Relaxed point defects in HoLaAl4 (F-43m)

Each is one defect in a periodic cell, named by the atoms that it adds and removes. Nearby atoms may have rearranged, and its site needn't be the most stable one. Unless it was free, the lattice is the bulk crystal's, which may come from another functional.

One interstitial H atom (Al8HHo2La2), relaxed in r2SCAN with the lattice free:
13
Lattice="-4.0155 -0.0071 4.0216 3.9891 0.0185 3.9952 0.0256 8.0059 0.0115" pbc="T T T"
Al 0.962 4.98 0.994
La 1.951 1.947 1.965
Al -1.082 0.96 2.953
Al -3.01 3.013 3.045
Al 2.968 4.995 2.988
Al 0.969 6.952 2.967
Ho -0.026 3.944 4.021
Ho 3.97 7.941 4.007
Al 0.976 0.917 4.919
Al 2.963 2.978 4.973
Al -1.036 6.966 4.984
H 0.083 2.421 5.54
La 1.956 5.986 5.987
